Relaxed structures from a DFT study of Os on Ni's site at the 1/2⟨110⟩ edge dislocation in Ni (Fm-3m)

They can include metastable forms and reference structures, such as a clean host or a free molecule. Learned potentials proposed many of the starting structures, and made any amorphous part.

The defect in the dipole's cell (Ni743Os, net moment 476.8 μB), relaxed in RPBE with the first 504 atoms held:
744
Lattice="39.1815 0 0 0.065 24.6281 2.177 0 0 8.7077" pbc="T T T"
Ni 5.108 1.244 0.644
Ni 7.734 1.296 0.631
Ni 10.379 1.299 0.629
Ni 13.014 1.258 0.639
Ni 28.683 6.847 0.636
Ni 23.668 6.92 0.636
Ni 26.174 6.865 0.636
Ni 31.193 6.863 0.636
Ni 33.701 6.915 0.635
Ni 21.172 7.009 0.636
Ni 36.202 7.001 0.634
Ni 18.698 7.128 0.649
Ni 38.684 7.111 0.64
Ni 31.269 0.728 0.726
Ni 33.866 0.796 0.716
Ni 36.464 0.9 0.699
Ni 18.248 1.038 0.679
Ni 39.068 1.021 0.682
Ni 2.495 1.144 0.663
Ni 15.633 1.165 0.658
Ni 1.95 7.242 0.672
Ni 16.267 7.271 0.694
Ni 4.35 7.377 0.751
Ni 13.881 7.39 0.792
Ni 6.726 7.414 0.866
Ni 9.112 7.386 0.933
Ni 11.504 7.396 0.901
Ni 17.029 3.124 1.344
Ni 3.725 3.226 1.322
Ni 14.4 3.247 1.309
Ni 6.372 3.305 1.284
Ni 9.052 3.316 1.261
Ni 11.738 3.307 1.273
Ni 24.807 2.797 1.403
Ni 27.382 2.752 1.409
Ni 29.956 2.751 1.409
Ni 32.53 2.794 1.404
Ni 22.227 2.881 1.39
Ni 35.106 2.874 1.392
Ni 19.637 2.994 1.37
Ni 37.691 2.981 1.375
Ni 1.107 3.103 1.352
Ni 29.931 8.911 1.356
Ni 32.411 8.943 1.363
Ni 34.887 9.013 1.372
Ni 37.35 9.117 1.386
Ni 0.614 9.246 1.412
Ni 17.6 9.268 1.424
Ni 34.765 15.207 1.408
Ni 3.046 9.382 1.454
Ni 15.171 9.404 1.471
Ni 5.475 9.473 1.51
Ni 12.743 9.474 1.529
Ni 37.196 15.342 1.452
Ni 0.458 15.472 1.48
Ni 2.919 15.581 1.495
Ni 5.393 15.655 1.505
Ni 7.874 15.692 1.512
Ni 10.355 15.694 1.513
Ni 12.835 15.663 1.506
Ni 7.901 9.487 1.557
Ni 10.321 9.48 1.565
Ni 7.706 5.32 1.839
Ni 10.4 5.315 1.826
Ni 4.979 5.29 1.928
Ni 13.115 5.297 1.888
Ni 18.449 5.08 2.047
Ni 2.304 5.186 2.016
Ni 15.824 5.208 1.991
Ni 26.131 4.813 2.101
Ni 28.675 4.793 2.104
Ni 31.219 4.811 2.102
Ni 23.583 4.872 2.093
Ni 33.765 4.868 2.095
Ni 21.026 4.964 2.076
Ni 36.318 4.956 2.081
Ni 38.884 5.065 2.058
Ni 33.618 11.035 2.101
Ni 36.073 11.129 2.122
Ni 38.519 11.255 2.146
Ni 6.521 23.87 2.143
Ni 9.123 23.899 2.14
Ni 11.729 23.88 2.143
Ni 1.777 11.389 2.175
Ni 4.22 11.498 2.208
Ni 13.998 11.509 2.219
Ni 6.668 11.551 2.242
Ni 35.863 17.345 2.189
Ni 38.304 17.478 2.225
Ni 1.602 17.592 2.234
Ni 4.101 17.68 2.233
Ni 6.608 17.737 2.232
Ni 11.627 17.743 2.233
Ni 9.118 17.758 2.233
Ni 32.679 23.351 2.227
Ni 35.293 23.446 2.207
Ni 37.903 23.568 2.189
Ni 1.325 23.69 2.171
Ni 3.924 23.797 2.155
Ni 14.329 23.814 2.152
Ni 9.111 11.559 2.261
Ni 11.552 11.55 2.251
Ni 1.19 1.083 2.85
Ni 16.941 1.103 2.846
Ni 3.801 1.199 2.83
Ni 14.324 1.217 2.825
Ni 6.419 1.277 2.813
Ni 9.055 1.302 2.806
Ni 11.7 1.285 2.81
Ni 29.938 6.85 2.813
Ni 24.92 6.888 2.813
Ni 27.428 6.852 2.813
Ni 32.447 6.885 2.813
Ni 22.418 6.961 2.812
Ni 34.953 6.954 2.812
Ni 19.931 7.065 2.817
Ni 37.446 7.053 2.812
Ni 0.732 7.174 2.829
Ni 17.476 7.196 2.843
Ni 34.812 13.142 2.85
Ni 29.968 0.711 2.905
Ni 32.568 0.757 2.899
Ni 35.164 0.845 2.885
Ni 37.765 0.959 2.868
Ni 3.156 7.313 2.882
Ni 15.07 7.342 2.914
Ni 37.253 13.266 2.881
Ni 0.512 13.399 2.909
Ni 2.961 13.516 2.931
Ni 5.305 19.762 2.947
Ni 7.85 19.805 2.942
Ni 10.393 19.809 2.942
Ni 12.938 19.773 2.947
Ni 5.539 7.412 2.986
Ni 12.693 7.405 3.028
Ni 5.42 13.593 2.951
Ni 7.882 13.627 2.967
Ni 10.342 13.628 2.97
Ni 12.802 13.6 2.956
Ni 36.792 19.465 3.01
Ni 0.195 19.583 2.977
Ni 2.755 19.685 2.958
Ni 7.917 7.398 3.088
Ni 10.31 7.385 3.107
Ni 34.149 19.347 3.078
Ni 7.709 3.316 3.446
Ni 10.396 3.313 3.439
Ni 38.988 3.041 3.541
Ni 18.335 3.058 3.535
Ni 2.413 3.166 3.515
Ni 15.718 3.189 3.505
Ni 5.044 3.275 3.48
Ni 13.074 3.287 3.467
Ni 31.171 8.923 3.536
Ni 33.65 8.973 3.544
Ni 28.669 2.746 3.586
Ni 23.518 2.835 3.574
Ni 26.095 2.769 3.584
Ni 31.243 2.767 3.585
Ni 33.817 2.83 3.576
Ni 20.934 2.935 3.558
Ni 36.397 2.925 3.561
Ni 36.121 9.061 3.555
Ni 38.576 9.179 3.574
Ni 1.832 9.315 3.608
Ni 16.385 9.34 3.623
Ni 35.98 15.273 3.609
Ni 38.416 15.409 3.645
Ni 3.975 21.765 3.647
Ni 6.55 21.832 3.638
Ni 11.697 21.841 3.638
Ni 14.274 21.78 3.647
Ni 9.123 21.859 3.636
Ni 4.26 9.437 3.658
Ni 13.957 9.45 3.677
Ni 6.689 9.487 3.714
Ni 9.111 9.482 3.743
Ni 11.531 9.481 3.729
Ni 1.686 15.53 3.666
Ni 4.155 15.623 3.677
Ni 6.633 15.678 3.686
Ni 9.115 15.697 3.69
Ni 11.595 15.683 3.687
Ni 35.373 21.423 3.711
Ni 37.983 21.548 3.684
Ni 1.394 21.666 3.663
Ni 9.055 5.318 4.001
Ni 11.751 5.312 4.023
Ni 6.346 5.315 4.052
Ni 14.48 5.262 4.12
Ni 19.742 5.019 4.241
Ni 37.598 5.008 4.248
Ni 0.997 5.125 4.218
Ni 17.145 5.144 4.201
Ni 3.63 5.245 4.156
Ni 24.858 4.838 4.275
Ni 27.404 4.798 4.28
Ni 29.947 4.797 4.28
Ni 32.491 4.835 4.277
Ni 22.306 4.915 4.263
Ni 35.04 4.909 4.266
Ni 32.387 11.005 4.269
Ni 34.847 11.077 4.288
Ni 37.297 11.19 4.31
Ni 0.557 11.322 4.337
Ni 34.66 17.274 4.329
Ni 2.625 23.747 4.339
Ni 5.222 23.839 4.325
Ni 15.63 23.765 4.337
Ni 7.821 23.89 4.318
Ni 10.426 23.895 4.318
Ni 13.029 23.852 4.323
Ni 2.998 11.449 4.368
Ni 5.444 11.532 4.402
Ni 12.774 11.536 4.413
Ni 15.22 11.467 4.377
Ni 7.89 11.559 4.431
Ni 10.331 11.557 4.436
Ni 37.078 17.414 4.389
Ni 0.359 17.538 4.409
Ni 2.849 17.64 4.411
Ni 5.354 17.713 4.409
Ni 12.881 17.723 4.41
Ni 7.863 17.752 4.409
Ni 10.373 17.755 4.41
Ni 33.986 23.393 4.394
Ni 36.598 23.506 4.375
Ni 39.206 23.63 4.357
Ni 18.248 1.038 5.032
Ni 39.068 1.021 5.036
Ni 2.495 1.144 5.017
Ni 5.109 1.244 4.998
Ni 15.633 1.165 5.012
Ni 7.734 1.296 4.985
Ni 10.379 1.299 4.983
Ni 13.014 1.258 4.993
Ni 28.683 6.847 4.99
Ni 23.668 6.92 4.989
Ni 26.174 6.865 4.99
Ni 31.193 6.863 4.99
Ni 33.701 6.915 4.989
Ni 21.172 7.009 4.99
Ni 36.202 7.001 4.988
Ni 18.698 7.128 5.003
Ni 38.684 7.111 4.994
Ni 1.95 7.242 5.026
Ni 16.267 7.271 5.048
Ni 33.589 13.097 5.01
Ni 36.033 13.2 5.043
Ni 31.269 0.728 5.08
Ni 33.866 0.796 5.069
Ni 36.464 0.9 5.053
Ni 4.35 7.376 5.105
Ni 13.881 7.39 5.146
Ni 38.473 13.333 5.073
Ni 1.735 13.461 5.097
Ni 4.189 13.56 5.118
Ni 6.651 13.615 5.137
Ni 9.112 13.63 5.148
Ni 11.572 13.618 5.142
Ni 14.032 13.571 5.123
Ni 1.477 19.636 5.143
Ni 4.031 19.727 5.128
Ni 6.578 19.788 5.12
Ni 9.122 19.812 5.119
Ni 11.665 19.796 5.121
Ni 6.726 7.414 5.22
Ni 35.48 19.403 5.214
Ni 38.089 19.525 5.168
Ni 9.112 7.386 5.287
Ni 11.504 7.395 5.255
Ni 6.372 3.305 5.638
Ni 9.051 3.316 5.615
Ni 11.738 3.307 5.626
Ni 22.227 2.881 5.744
Ni 35.106 2.874 5.746
Ni 19.637 2.994 5.724
Ni 37.691 2.981 5.728
Ni 1.107 3.103 5.706
Ni 17.029 3.124 5.698
Ni 3.725 3.226 5.675
Ni 14.4 3.247 5.663
Ni 29.931 8.911 5.71
Ni 32.411 8.943 5.716
Ni 34.887 9.013 5.726
Ni 37.35 9.117 5.739
Ni 24.807 2.797 5.757
Ni 27.382 2.752 5.762
Ni 29.956 2.751 5.763
Ni 32.53 2.794 5.758
Ni 0.614 9.246 5.765
Ni 17.6 9.268 5.778
Ni 3.046 9.382 5.808
Ni 15.171 9.404 5.825
Ni 34.765 15.207 5.761
Ni 37.196 15.342 5.806
Ni 0.458 15.472 5.834
Ni 2.919 15.581 5.849
Ni 0.1 21.609 5.85
Ni 2.686 21.719 5.832
Ni 5.263 21.803 5.819
Ni 12.985 21.815 5.818
Ni 7.837 21.851 5.813
Ni 10.41 21.855 5.814
Ni 5.475 9.473 5.864
Ni 7.901 9.487 5.911
Ni 10.321 9.48 5.919
Ni 12.743 9.474 5.883
Ni 5.393 15.655 5.858
Ni 7.874 15.692 5.866
Ni 10.355 15.694 5.867
Ni 12.835 15.663 5.86
Ni 34.06 21.365 5.905
Ni 36.681 21.485 5.874
Ni 7.706 5.32 6.193
Ni 10.4 5.315 6.18
Ni 13.115 5.297 6.241
Ni 15.824 5.208 6.345
Ni 4.98 5.29 6.282
Ni 23.583 4.872 6.447
Ni 33.765 4.868 6.449
Ni 21.026 4.964 6.43
Ni 36.318 4.956 6.435
Ni 18.449 5.08 6.401
Ni 38.884 5.065 6.412
Ni 2.304 5.186 6.37
Ni 26.131 4.813 6.455
Ni 28.675 4.793 6.458
Ni 31.219 4.811 6.456
Ni 33.618 11.035 6.455
Ni 36.073 11.129 6.476
Ni 38.519 11.255 6.5
Ni 1.777 11.389 6.529
Ni 35.863 17.345 6.543
Ni 37.903 23.568 6.542
Ni 1.325 23.69 6.525
Ni 3.924 23.797 6.508
Ni 14.329 23.814 6.506
Ni 6.521 23.87 6.497
Ni 9.123 23.899 6.494
Ni 11.729 23.88 6.496
Ni 4.22 11.498 6.562
Ni 13.998 11.509 6.572
Ni 6.668 11.551 6.596
Ni 9.111 11.559 6.614
Ni 11.552 11.55 6.605
Ni 38.304 17.478 6.579
Ni 1.602 17.592 6.588
Ni 4.101 17.68 6.587
Ni 6.608 17.737 6.586
Ni 11.627 17.743 6.587
Ni 9.118 17.758 6.587
Ni 32.679 23.351 6.581
Ni 35.293 23.446 6.561
Ni 35.164 0.845 7.239
Ni 37.765 0.959 7.222
Ni 1.19 1.083 7.204
Ni 16.941 1.103 7.2
Ni 3.801 1.199 7.184
Ni 14.324 1.217 7.179
Ni 6.419 1.277 7.167
Ni 9.056 1.302 7.16
Ni 11.699 1.285 7.164
Ni 29.938 6.85 7.167
Ni 24.92 6.888 7.167
Ni 27.428 6.852 7.167
Ni 32.447 6.885 7.167
Ni 22.418 6.961 7.166
Ni 34.953 6.954 7.166
Ni 19.931 7.065 7.171
Ni 37.446 7.053 7.167
Ni 0.732 7.174 7.183
Ni 17.476 7.196 7.197
Ni 3.156 7.313 7.236
Ni 34.812 13.142 7.204
Ni 37.253 13.266 7.235
Ni 29.968 0.711 7.259
Ni 32.568 0.757 7.253
Ni 15.07 7.342 7.268
Ni 5.539 7.412 7.34
Ni 0.512 13.399 7.263
Ni 2.961 13.516 7.285
Ni 5.42 13.593 7.305
Ni 7.882 13.627 7.321
Ni 10.342 13.628 7.324
Ni 12.802 13.6 7.31
Ni 0.195 19.583 7.331
Ni 2.755 19.685 7.312
Ni 5.305 19.762 7.3
Ni 7.85 19.805 7.296
Ni 10.393 19.809 7.296
Ni 12.938 19.773 7.301
Ni 7.917 7.398 7.442
Ni 12.694 7.405 7.382
Ni 34.149 19.347 7.432
Ni 36.792 19.465 7.364
Ni 10.31 7.385 7.461
Ni 5.044 3.275 7.834
Ni 7.709 3.316 7.8
Ni 10.396 3.314 7.793
Ni 13.074 3.287 7.821
Ni 28.669 2.746 7.94
Ni 23.518 2.835 7.928
Ni 26.095 2.769 7.938
Ni 31.243 2.767 7.939
Ni 33.817 2.83 7.93
Ni 20.934 2.935 7.912
Ni 36.397 2.925 7.915
Ni 38.988 3.041 7.895
Ni 18.335 3.058 7.889
Ni 2.413 3.167 7.869
Ni 15.718 3.19 7.859
Ni 31.171 8.923 7.89
Ni 33.65 8.973 7.898
Ni 36.121 9.061 7.909
Ni 38.576 9.179 7.928
Ni 1.832 9.315 7.962
Ni 16.385 9.34 7.977
Ni 4.26 9.437 8.012
Ni 13.957 9.45 8.031
Ni 35.98 15.273 7.963
Ni 38.416 15.409 7.999
Ni 1.686 15.53 8.02
Ni 4.155 15.623 8.031
Ni 6.633 15.678 8.04
Ni 9.115 15.697 8.045
Ni 11.595 15.683 8.042
Ni 37.984 21.548 8.038
Ni 1.394 21.666 8.017
Ni 3.975 21.765 8.001
Ni 6.55 21.832 7.992
Ni 11.697 21.841 7.992
Ni 14.274 21.78 8.001
Ni 9.123 21.859 7.99
Ni 6.689 9.487 8.068
Ni 9.111 9.482 8.098
Ni 11.531 9.481 8.083
Ni 35.373 21.423 8.065
Ni 6.346 5.315 8.406
Ni 9.054 5.318 8.355
Ni 11.751 5.312 8.377
Ni 3.63 5.245 8.51
Ni 14.48 5.262 8.474
Ni 24.858 4.838 8.629
Ni 27.404 4.798 8.634
Ni 29.947 4.797 8.635
Ni 32.491 4.835 8.631
Ni 22.306 4.915 8.617
Ni 35.04 4.909 8.62
Ni 19.742 5.019 8.595
Ni 37.598 5.008 8.602
Ni 0.997 5.125 8.572
Ni 17.145 5.144 8.556
Ni 32.387 11.005 8.623
Ni 34.847 11.077 8.642
Ni 37.297 11.19 8.664
Ni 0.557 11.322 8.691
Ni 2.998 11.449 8.722
Ni 15.22 11.467 8.731
Ni 34.66 17.274 8.683
Ni 37.078 17.414 8.743
Ni 33.986 23.393 8.749
Ni 36.598 23.506 8.729
Ni 39.206 23.63 8.711
Ni 2.625 23.747 8.694
Ni 5.222 23.839 8.679
Ni 15.63 23.765 8.691
Ni 7.821 23.89 8.672
Ni 10.426 23.895 8.672
Ni 13.029 23.852 8.677
Ni 5.444 11.532 8.757
Ni 12.774 11.536 8.767
Ni 7.89 11.559 8.785
Ni 10.331 11.557 8.79
Ni 0.359 17.538 8.763
Ni 2.85 17.64 8.765
Ni 5.354 17.713 8.763
Ni 12.881 17.723 8.764
Ni 7.863 17.752 8.763
Ni 10.373 17.755 8.764
Ni 33.589 13.097 9.364
Ni 36.033 13.2 9.397
Ni 38.473 13.333 9.427
Ni 1.735 13.461 9.452
Ni 4.189 13.56 9.472
Ni 6.651 13.615 9.491
Ni 9.112 13.63 9.502
Ni 11.572 13.618 9.496
Ni 14.032 13.571 9.477
Ni 38.089 19.525 9.522
Ni 1.477 19.636 9.497
Ni 4.031 19.727 9.482
Ni 6.578 19.788 9.475
Ni 9.121 19.812 9.473
Ni 11.665 19.796 9.475
Ni 35.48 19.403 9.569
Ni 36.681 21.485 10.228
Ni 0.1 21.609 10.204
Ni 2.686 21.719 10.186
Ni 5.263 21.803 10.173
Ni 12.985 21.815 10.173
Ni 7.837 21.851 10.168
Ni 10.41 21.855 10.168
Ni 34.06 21.365 10.259
Ni 26.061 0.734 0.725
Ni 28.666 0.706 0.728
Ni 23.459 0.805 0.713
Ni 20.855 0.913 0.697
Ni 24.97 8.946 1.365
Ni 27.449 8.911 1.357
Ni 22.498 9.02 1.376
Ni 20.04 9.13 1.394
Ni 25.079 15.125 1.353
Ni 32.34 15.125 1.351
Ni 22.636 15.224 1.404
Ni 20.202 15.346 1.448
Ni 17.762 15.486 1.477
Ni 15.305 15.594 1.494
Ni 28.734 17.217 1.939
Ni 26.359 17.19 1.985
Ni 31.108 17.194 1.989
Ni 23.775 11.04 2.105
Ni 26.235 10.987 2.086
Ni 28.696 10.971 2.075
Ni 31.156 10.985 2.083
Ni 21.322 11.14 2.127
Ni 33.473 17.216 2.102
Os 23.937 17.259 2.097
Ni 18.879 11.271 2.152
Ni 16.441 11.409 2.183
Ni 21.502 17.352 2.184
Ni 19.079 17.492 2.221
Ni 16.617 17.608 2.232
Ni 14.13 17.693 2.233
Ni 27.406 23.311 2.238
Ni 30.051 23.307 2.239
Ni 24.774 23.363 2.227
Ni 22.149 23.462 2.207
Ni 19.537 23.584 2.188
Ni 16.93 23.709 2.169
Ni 27.481 13.043 2.79
Ni 29.922 13.043 2.789
Ni 25.035 13.068 2.819
Ni 32.366 13.066 2.816
Ni 27.363 0.714 2.904
Ni 24.759 0.763 2.897
Ni 22.158 0.855 2.883
Ni 19.552 0.976 2.866
Ni 22.589 13.151 2.852
Ni 20.149 13.277 2.883
Ni 17.709 13.416 2.91
Ni 15.26 13.53 2.934
Ni 20.624 19.485 3.017
Ni 18.044 19.601 2.98
Ni 15.485 19.702 2.959
Ni 23.289 19.399 3.115
Ni 26.005 19.293 3.18
Ni 28.718 19.286 3.224
Ni 31.425 19.288 3.184
Ni 26.209 8.924 3.538
Ni 28.69 8.907 3.533
Ni 23.733 8.978 3.547
Ni 26.296 15.109 3.512
Ni 28.709 15.12 3.481
Ni 31.127 15.116 3.503
Ni 21.267 9.072 3.56
Ni 18.818 9.197 3.583
Ni 23.859 15.162 3.561
Ni 33.553 15.156 3.557
Ni 21.416 15.275 3.615
Ni 18.987 15.424 3.643
Ni 16.537 15.546 3.664
Ni 14.071 15.634 3.678
Ni 32.738 21.32 3.747
Ni 22.047 21.455 3.717
Ni 19.446 21.567 3.687
Ni 16.854 21.685 3.664
Ni 24.713 21.341 3.753
Ni 27.379 21.29 3.779
Ni 30.068 21.288 3.78
Ni 27.527 17.21 4.133
Ni 29.911 17.211 4.128
Ni 25.148 17.189 4.245
Ni 32.286 17.189 4.221
Ni 25.004 11.008 4.272
Ni 27.465 10.976 4.256
Ni 29.925 10.976 4.254
Ni 22.548 11.085 4.293
Ni 20.1 11.203 4.316
Ni 17.66 11.342 4.344
Ni 22.743 17.294 4.329
Ni 20.321 17.428 4.383
Ni 17.866 17.554 4.406
Ni 15.38 17.655 4.411
Ni 26.089 23.33 4.411
Ni 28.728 23.302 4.416
Ni 31.367 23.322 4.411
Ni 23.46 23.405 4.392
Ni 20.837 23.527 4.378
Ni 18.231 23.649 4.356
Ni 28.7 13.044 4.963
Ni 23.811 13.097 5.018
Ni 26.258 13.052 4.981
Ni 31.142 13.05 4.977
Ni 21.369 13.21 5.046
Ni 26.06 0.732 5.078
Ni 28.666 0.707 5.082
Ni 23.459 0.804 5.067
Ni 20.857 0.911 5.051
Ni 18.93 13.349 5.074
Ni 16.486 13.478 5.099
Ni 14.211 19.742 5.129
Ni 16.764 19.654 5.145
Ni 21.941 19.421 5.225
Ni 19.333 19.542 5.174
Ni 24.665 19.323 5.331
Ni 32.792 19.306 5.31
Ni 27.368 19.287 5.39
Ni 30.068 19.285 5.39
Ni 24.97 8.946 5.719
Ni 27.45 8.912 5.711
Ni 22.498 9.02 5.73
Ni 20.04 9.131 5.747
Ni 25.071 15.129 5.713
Ni 27.496 15.121 5.668
Ni 29.915 15.118 5.663
Ni 32.338 15.126 5.705
Ni 22.639 15.218 5.761
Ni 20.207 15.354 5.804
Ni 17.765 15.488 5.832
Ni 15.306 15.595 5.848
Ni 15.562 21.736 5.832
Ni 26.045 21.308 5.946
Ni 31.408 21.295 5.943
Ni 23.379 21.375 5.901
Ni 20.751 21.501 5.878
Ni 18.149 21.627 5.852
Ni 28.723 21.288 5.96
Ni 28.713 17.219 6.293
Ni 31.098 17.195 6.343
Ni 26.235 10.987 6.44
Ni 28.696 10.973 6.429
Ni 31.156 10.986 6.437
Ni 23.94 17.227 6.449
Ni 26.331 17.201 6.352
Ni 23.775 11.037 6.462
Ni 21.322 11.139 6.481
Ni 18.879 11.271 6.505
Ni 16.441 11.409 6.536
Ni 33.471 17.216 6.456
Ni 21.53 17.353 6.529
Ni 19.535 23.584 6.544
Ni 16.929 23.709 6.524
Ni 19.101 17.492 6.575
Ni 16.627 17.608 6.586
Ni 14.132 17.693 6.587
Ni 27.407 23.312 6.592
Ni 30.049 23.306 6.592
Ni 24.77 23.362 6.575
Ni 22.152 23.457 6.56
Ni 27.48 13.046 7.145
Ni 29.921 13.044 7.143
Ni 22.158 0.855 7.237
Ni 19.553 0.974 7.219
Ni 22.588 13.149 7.206
Ni 25.036 13.069 7.174
Ni 32.366 13.066 7.169
Ni 20.148 13.275 7.237
Ni 27.362 0.713 7.258
Ni 24.759 0.763 7.251
Ni 17.708 13.415 7.264
Ni 15.259 13.53 7.288
Ni 18.047 19.599 7.334
Ni 15.487 19.701 7.313
Ni 23.284 19.363 7.432
Ni 20.638 19.476 7.373
Ni 26.022 19.301 7.543
Ni 31.425 19.288 7.538
Ni 28.721 19.288 7.575
Ni 28.708 15.12 7.835
Ni 26.209 8.924 7.891
Ni 28.69 8.907 7.886
Ni 23.733 8.978 7.901
Ni 21.267 9.07 7.914
Ni 18.818 9.196 7.937
Ni 26.287 15.12 7.859
Ni 31.126 15.116 7.856
Ni 23.856 15.157 7.902
Ni 33.553 15.156 7.91
Ni 21.42 15.275 7.957
Ni 18.985 15.42 7.995
Ni 16.536 15.545 8.017
Ni 14.071 15.634 8.031
Ni 19.45 21.563 8.041
Ni 16.855 21.684 8.018
Ni 24.703 21.343 8.09
Ni 27.382 21.295 8.136
Ni 30.068 21.288 8.133
Ni 32.738 21.32 8.101
Ni 22.065 21.435 8.067
Ni 27.52 17.212 8.485
Ni 29.909 17.211 8.482
Ni 25.005 11.008 8.627
Ni 27.467 10.972 8.608
Ni 29.927 10.974 8.608
Ni 22.547 11.085 8.648
Ni 25.134 17.208 8.566
Ni 32.285 17.189 8.573
Ni 22.727 17.277 8.647
Ni 20.097 11.197 8.668
Ni 17.659 11.342 8.697
Ni 20.314 17.42 8.734
Ni 23.46 23.405 8.747
Ni 20.844 23.519 8.728
Ni 18.232 23.647 8.71
Ni 17.864 17.552 8.759
Ni 15.38 17.654 8.763
Ni 26.085 23.329 8.763
Ni 28.728 23.304 8.771
Ni 31.367 23.322 8.765
Ni 26.263 13.043 9.331
Ni 28.703 13.04 9.316
Ni 31.144 13.049 9.33
Ni 23.811 13.104 9.367
Ni 21.364 13.201 9.396
Ni 18.928 13.346 9.427
Ni 16.485 13.477 9.453
Ni 19.338 19.538 9.527
Ni 14.211 19.742 9.482
Ni 16.765 19.653 9.499
Ni 21.956 19.42 9.578
Ni 24.658 19.347 9.656
Ni 27.388 19.293 9.747
Ni 30.07 19.285 9.744
Ni 32.792 19.306 9.664
Ni 27.505 15.11 10.016
Ni 29.919 15.116 10.017
Ni 20.754 21.499 10.229
Ni 18.15 21.625 10.205
Ni 15.563 21.736 10.185
Ni 26.043 21.309 10.297
Ni 28.728 21.291 10.317
Ni 31.408 21.296 10.297
Ni 23.381 21.392 10.263
